Relaxed crystal structures

ScInS3 (I41/amd), relaxed in HSEsol:
{"group": "I4_1/amd", "origin": 2, "cell": {"a": 7.557, "c": 31.817}, "sites": [["In", "8e", 0, 0.25, 0.2044], ["In", "8c", 0, 0, 0], ["Sc", "16h", 0, 0.9815, 0.3329], ["S", "16h", 0, 0.9923, 0.2513], ["S", "16h", 0, 0.0172, 0.0795], ["S", "16h", 0, 0.0233, 0.4134]]}

In2GeS (I-42d), relaxed in HSEsol:
{"group": "I-42d", "cell": {"a": 5.943, "c": 12.198}, "sites": [["In", "8d", 0.2432, 0.25, 0.125], ["Ge", "4a", 0, 0, 0], ["S", "4b", 0, 0, 0.5]]}

In2GeS (Cmcm), relaxed in r2SCAN+rVV10:
{"group": "Cmcm", "cell": {"a": 4.207, "b": 26.294, "c": 3.854}, "sites": [["In", "4c", 0, 0.0864, 0.25], ["In", "4c", 0, 0.2799, 0.25], ["Ge", "4c", 0, 0.527, 0.25], ["S", "4c", 0, 0.8509, 0.25]]}
